Relaxed structures from a DFT study of gaseous Ru(OMe)2; name: dimethoxoruthenium

They can include metastable forms and fragments. An ion may have rearranged or come apart. Learned potentials proposed many of the starting structures.

The neutral form of Ru(OMe)2 (2 C, 6 H, 2 O and 1 Ru atoms, quintet), relaxed in ωB97X-D3(BJ):
11
pbc="F F F"
Ru 0.644 0.309 0.183
C -1.407 1.373 2.2
O -0.227 1.417 1.448
H -1.375 2.143 2.978
H -1.541 0.4 2.69
H -2.284 1.563 1.569
C 1.222 -1.461 -2.253
O 1.547 -0.786 -1.071
H 2.138 -1.822 -2.733
H 0.581 -2.328 -2.05
H 0.701 -0.807 -2.964

The cation of Ru(OMe)2 (2 C, 6 H, 2 O and 1 Ru atoms, charge +1, doublet), relaxed in ωB97X-D3(BJ):
11
pbc="F F F"
Ru 0.001 0.001 0
C -2.008 1.718 1.714
O -1.106 0.936 0.923
H -2.38 2.527 1.086
H -1.449 2.104 2.566
H -2.817 1.063 2.035
C 2.008 -1.719 -1.714
O 1.108 -0.934 -0.923
H 2.539 -1.039 -2.379
H 2.693 -2.221 -1.032
H 1.411 -2.437 -2.276

The anion of Ru(OMe)2 (2 C, 6 H, 2 O and 1 Ru atoms, charge -1, quartet), relaxed in ωB97X-D3(BJ):
11
pbc="F F F"
Ru 0 -0.001 0.001
C -1.352 1.449 2.319
O -0.938 1.402 1.004
H -1.842 2.417 2.543
H -0.517 1.342 3.035
H -2.081 0.657 2.567
C 1.351 -1.449 -2.319
O 0.939 -1.403 -1.004
H 1.842 -2.416 -2.543
H 0.516 -1.342 -3.035
H 2.081 -0.656 -2.568
